Relaxed point defects in SrHgCd2 (Cmcm)

Each is one defect in a periodic cell, named by the atoms that it adds and removes. Nearby atoms may have rearranged, and its site needn't be the most stable one. Unless it was free, the lattice is the bulk crystal's, which may come from another functional.

One Hg vacancy (Cd24Hg11Sr12), relaxed in r2SCAN:
47
Lattice="0 -11.0295 0 7.3048 -5.5148 7.8877 -14.6096 22.0591 0" pbc="T T T"
Cd 0 -6.916 0.474
Cd -2.353 -1.513 0.459
Cd -9.781 4.13 0.506
Cd -4.829 4.13 0.506
Cd -12.256 9.517 0.459
Cd -7.305 9.608 0.477
Sr -2.336 -4.641 1.972
Sr 0 0.636 1.972
Sr -4.826 0.85 1.972
Hg -7.305 3.102 1.972
Hg -2.379 3.079 1.972
Sr -7.305 6.382 1.972
Hg -9.776 8.598 1.972
Hg -4.834 8.598 1.972
Sr -9.783 11.879 1.972
Hg -12.23 14.109 1.972
Sr -12.273 17.418 1.972
Cd -4.829 4.13 3.438
Cd -9.781 15.16 3.438
Cd 0 -6.916 3.47
Cd -2.353 -1.513 3.485
Cd 2.353 -1.513 3.485
Cd -7.305 9.608 3.467
Cd 2.381 -9.648 4.395
Cd 0 -3.975 4.431
Cd -2.381 1.381 4.395
Cd -9.768 6.937 4.421
Cd -4.842 6.937 4.421
Cd -7.305 12.442 4.366
Hg 4.857 -8.623 5.825
Hg -4.857 2.407 5.825
Sr -7.305 4.666 5.825
Sr 4.883 -11.879 5.925
Sr 2.422 -6.365 5.906
Hg 0 2.418 5.926
Sr -2.422 4.665 5.906
Hg -7.305 7.933 5.906
Sr -4.883 10.18 5.925
Hg -2.448 -3.108 6.006
Hg 2.448 -3.108 6.006
Sr 0 -0.848 6.007
Cd 4.923 -4.133 7.436
Cd -2.463 1.423 7.411
Cd 2.463 1.423 7.411
Cd -4.923 6.896 7.436
Cd -7.305 12.569 7.4
Cd 0 -4.102 7.465

One interstitial H atom (Cd16HHg8Sr8), relaxed in r2SCAN with the lattice free:
33
Lattice="-4.9385 -0.0215 -7.8789 -4.9385 0.0215 7.8789 4.9385 11.0051 0.0312" pbc="T T T"
Sr -4.935 0.872 -6.236
Hg 0.004 8.637 -5.662
Sr -2.45 6.365 -5.517
Cd -2.445 9.845 -4.602
Cd -4.935 3.767 -4.157
Cd -2.5 1.636 -3.674
Cd 0.004 6.639 -3.203
Cd -4.935 6.514 -3.122
Sr 0.004 10.073 -2.259
Hg -2.453 7.768 -2.116
Hg -4.935 2.303 -1.676
Sr -2.342 4.51 -1.599
H 0.004 3.889 -1.054
Cd -7.411 1.055 -0.724
Cd -2.459 1.055 -0.724
Cd -4.935 7.111 -0.222
Cd 0.004 7.236 -0.196
Cd -2.441 9.32 0.338
Cd 2.448 9.32 0.338
Cd -4.935 4.332 0.633
Cd 0.004 4.509 0.876
Sr -4.935 0.868 1.662
Hg -7.404 3.135 1.705
Hg -2.465 3.135 1.705
Hg 0.004 8.634 2.336
Sr -2.482 6.386 2.362
Cd -2.486 9.867 3.277
Cd -4.935 3.873 3.565
Cd -2.431 1.657 4.205
Sr 0.004 9.982 5.637
Hg -2.478 7.789 5.763
Hg -4.935 2.101 5.943
Sr -2.589 4.531 6.28

One interstitial O atom (Cd32Hg16OSr16), relaxed in r2SCAN with the lattice free:
65
Lattice="-9.7232 0.0437 -7.9104 0 11.0545 7.8453 19.4464 22.109 15.6905" pbc="T T T"
Hg -7.325 7.993 -2.054
Sr -2.517 4.796 -1.91
Cd -4.809 7.373 -0.561
O -3.653 5.545 -0.044
Cd -2.465 9.635 0.371
Cd -7.276 9.663 0.406
Cd 0.02 4.082 0.45
Sr -2.517 6.294 1.821
Hg -0.029 8.635 1.899
Sr -0.003 11.921 1.894
Sr -4.846 11.96 1.942
Hg 2.453 3.104 1.982
Hg -4.869 8.69 2.068
Cd -2.397 9.645 3.399
Cd 2.397 9.641 3.401
Cd -0.024 15.211 3.406
Cd -4.839 15.258 3.369
Cd -0.024 6.934 4.351
Cd 4.829 6.987 4.37
Cd -2.397 12.499 4.357
Cd 2.397 12.503 4.355
Sr 4.825 10.273 5.804
Sr 2.412 15.765 5.836
Hg 2.453 19.041 5.775
Sr -0.003 10.224 5.862
Hg -0.029 13.51 5.857
Hg 4.855 13.521 5.854
Cd 4.866 18.02 7.308
Cd 0.02 18.063 7.306
Cd 2.441 12.503 7.366
Cd 7.283 12.48 7.396
Cd 2.441 20.696 8.236
Cd 7.283 20.719 8.205
Cd 4.866 15.179 8.293
Cd 9.728 15.179 8.288
Hg 4.855 19.678 9.748
Sr 9.756 22.976 9.73
Hg 7.305 14.163 9.806
Hg 12.121 14.152 9.811
Sr 2.412 17.434 9.766
Sr 7.302 17.445 9.79
Sr 12.147 17.449 9.797
Hg 9.724 19.697 9.751
Sr 4.825 22.926 9.798
Cd 7.306 20.775 11.152
Cd 4.829 26.212 11.231
Cd 9.745 26.251 11.229
Cd 12.123 20.726 11.255
Cd 14.607 17.941 12.233
Cd 9.745 18.002 12.218
Cd 12.123 23.527 12.192
Cd 7.306 23.478 12.294
Hg 14.577 24.509 13.534
Hg 7.326 19.115 13.556
Sr 12.147 26.804 13.65
Hg 7.305 30.09 13.641
Sr 14.6 21.239 13.659
Sr 9.756 21.277 13.717
Hg 9.724 24.557 13.696
Sr 7.302 26.808 13.657
Cd 12.171 23.536 15.196
Cd 16.981 23.564 15.23
Cd 9.728 29.074 15.159
Cd 14.638 25.826 16.162
Hg 17.05 25.095 17.802

One interstitial Zn atom (Cd32Hg16Sr16Zn), relaxed in r2SCAN with the lattice free:
65
Lattice="-9.7311 -0.0022 -7.9717 0 -11.0791 7.9703 -19.4621 22.1582 -15.9405" pbc="T T T"
Cd -24.323 18 -19.442
Sr -26.769 15.761 -17.857
Sr -21.873 15.782 -17.798
Cd -21.826 12.396 -16.518
Cd -26.769 12.463 -16.361
Cd -24.36 15.278 -15.428
Cd -19.493 15.373 -15.439
Sr -24.283 11.93 -14.072
Sr -19.316 11.994 -14.089
Hg -21.887 14.2 -14.146
Hg -24.309 8.654 -13.915
Hg -19.459 8.663 -13.942
Hg -17.038 14.339 -12.887
Cd -21.851 9.768 -12.558
Cd -17.038 9.553 -12.491
Cd -19.709 15.202 -12.354
Cd -21.837 12.634 -11.612
Cd -19.444 6.949 -11.475
Cd -14.632 6.949 -11.475
Cd -17.038 12.145 -11.227
Sr -17.038 4.747 -10.149
Hg -21.898 7.96 -10.101
Hg -17.038 7.995 -9.961
Sr -19.532 10.213 -10.033
Sr -14.545 10.213 -10.033
Hg -19.499 13.505 -9.867
Hg -14.577 13.505 -9.867
Sr -12.203 4.703 -9.828
Cd -12.251 1.317 -8.547
Cd -19.508 7.089 -8.429
Cd -14.568 7.089 -8.43
Cd -12.128 9.563 -7.591
Zn -17.038 3.195 -7.465
Cd -9.716 4.199 -7.457
Cd -14.583 4.294 -7.468
Cd -17.038 9.606 -7.533
Hg -12.189 3.121 -6.176
Sr -14.76 0.915 -6.119
Sr -9.794 0.851 -6.102
Hg -14.617 -2.416 -5.972
Sr -17.038 6.37 -6.002
Sr -7.307 6.361 -5.983
Hg -9.767 -2.425 -5.944
Sr -12.14 6.414 -5.898
Cd -7.307 -1.418 -4.568
Cd -12.226 -1.311 -4.588
Cd -9.792 4.049 -4.461
Cd -14.368 4.123 -4.383
Cd -7.307 1.432 -3.668
Cd -12.239 1.555 -3.641
Cd -9.753 -4.159 -3.501
Sr -9.798 -0.888 -2.19
Sr -4.816 -0.888 -2.19
Hg -12.178 -3.119 -2.131
Hg -7.307 -3.127 -2.12
Hg -9.717 2.423 -1.988
Hg -4.897 2.423 -1.988
Cd -7.307 0.969 -0.828
Cd -9.739 -4.025 -0.473
Cd -4.875 -4.025 -0.473
Cd -7.307 -1.62 0.388
Cd -2.486 -1.516 0.38
Hg -7.307 -7.977 1.958
Sr -2.474 -4.665 2.073
Cd -4.822 -7.03 3.509

One interstitial F atom (Cd32FHg16Sr16), relaxed in r2SCAN with the lattice free:
65
Lattice="9.8865 0.0286 -7.8793 0.0003 10.9525 7.8363 19.7739 21.9052 15.6731" pbc="T T T"
Cd 9.869 4.366 -4.689
Sr 7.403 4.654 -2.31
Hg 4.945 2.408 -2.221
Hg 12.362 7.902 -1.849
Cd 9.897 6.73 -0.705
Cd 2.465 1.662 -0.336
Cd 4.945 3.908 0.234
Cd 12.361 9.824 0.585
Sr 7.439 6.387 1.639
Hg 9.945 8.599 1.763
Hg 2.476 3.145 2.161
Sr 9.893 11.875 2.181
Sr 14.832 11.896 2.152
Cd 19.796 15.318 3.147
Cd 7.404 9.373 3.543
Cd 12.377 9.384 3.548
Cd 4.945 7.095 4.257
Cd 7.403 12.15 4.539
Cd 12.366 12.174 4.54
Hg 14.832 13.445 5.523
Sr 12.345 15.608 5.528
Sr 17.319 15.608 5.528
Hg 9.856 13.378 5.565
Hg 17.302 18.855 5.988
Hg 22.241 18.853 5.993
Sr 4.945 10.117 6.124
Sr 9.875 10.118 6.075
Cd 14.832 17.705 7.141
Cd 19.767 17.681 7.131
Cd 7.425 12.615 7.5
Cd 12.197 12.602 7.487
Cd 9.835 14.874 8.08
Cd 14.832 14.897 8.071
Cd 22.153 20.696 8.413
Cd 17.304 20.776 8.421
Sr 12.381 17.321 9.48
Sr 17.284 17.322 9.48
Hg 14.832 19.584 9.559
Hg 19.719 19.551 9.599
Hg 12.369 14.073 9.946
Hg 7.415 14.098 9.998
Sr 19.772 22.828 10.017
Sr 24.718 22.797 10.054
Cd 4.945 15.359 10.977
Cd 24.719 26.23 11.003
Cd 17.287 20.338 11.385
Cd 22.26 20.326 11.379
Cd 14.832 18.046 12.034
Cd 9.896 18.045 12.06
Cd 17.299 23.127 12.376
Cd 22.261 23.103 12.376
Hg 19.809 24.331 13.401
Sr 22.261 26.56 13.363
Hg 27.196 29.806 13.829
Sr 14.832 21.052 13.899
Sr 19.789 21.071 13.911
Cd 24.719 28.63 14.949
Cd 17.472 23.557 15.323
F 14.846 22.463 15.687
Cd 19.83 25.826 15.916
Cd 27.286 31.65 16.25
Sr 22.225 28.292 17.312
Hg 24.719 30.457 17.415
Hg 17.297 25.026 17.785
Cd 19.769 28.998 19.897

One interstitial Co atom (Cd32CoHg16Sr16, net moment 1.9 μB), relaxed in r2SCAN with the lattice free:
65
Lattice="-9.766 -0.0202 -7.9285 0 11.0896 7.9549 19.5321 22.1792 15.9098" pbc="T T T"
Co -7.323 3.054 -4.286
Hg -7.323 8.023 -1.876
Hg -2.467 7.93 -1.786
Cd -4.898 6.864 -0.55
Cd -0.236 4.031 0.291
Cd -7.323 9.698 0.617
Cd -2.506 9.888 0.688
Sr -2.451 6.433 1.789
Hg -0.031 8.703 1.837
Hg -4.887 8.697 1.903
Sr -0.059 11.965 2.22
Sr -5.043 12.037 2.251
Cd -4.975 15.44 3.375
Cd 0.013 15.376 3.392
Cd 2.443 9.56 3.588
Cd -2.473 9.501 3.655
Cd -0.01 7.187 4.336
Cd 4.895 7.187 4.336
Cd 2.443 12.39 4.446
Cd -2.522 12.33 4.623
Sr -2.512 15.769 5.706
Hg -0.041 13.502 5.774
Hg 4.926 13.502 5.774
Sr 2.443 15.717 5.861
Sr -0.042 10.237 6.142
Sr 4.928 10.237 6.142
Hg 2.443 19.003 6.177
Hg 7.352 19.02 6.169
Cd 2.443 12.31 7.288
Cd -0.024 17.902 7.374
Cd 4.909 17.902 7.374
Cd 7.306 12.747 7.637
Cd 5.121 15.12 8.246
Cd 9.715 15.04 8.332
Cd 2.443 20.891 8.588
Cd 7.391 20.978 8.642
Hg 2.443 14.408 9.07
Sr 7.336 17.523 9.744
Sr 2.443 17.544 9.825
Hg 4.916 19.793 9.792
Hg 9.772 19.786 9.858
Hg 12.209 14.23 10.049
Hg 7.286 14.259 10.197
Sr 4.944 23.055 10.175
Sr 9.928 23.127 10.206
Cd 4.872 26.466 11.347
Cd 9.86 26.53 11.329
Cd 12.209 20.435 11.581
Cd 7.358 20.591 11.61
Cd 9.755 18.215 12.319
Cd 14.662 18.215 12.319
Cd 7.407 23.42 12.578
Cd 12.209 22.961 12.833
Hg 9.876 24.602 13.744
Hg 14.541 24.602 13.744
Sr 7.397 26.859 13.661
Sr 12.209 26.988 14.03
Sr 9.677 21.271 14.217
Sr 14.74 21.271 14.217
Cd 9.783 29.043 15.36
Cd 12.209 23.732 15.624
Cd 17.111 23.837 15.592
Cd 14.702 26.13 16.287
Sr 12.209 28.569 17.793
Hg 17.131 25.349 18.152
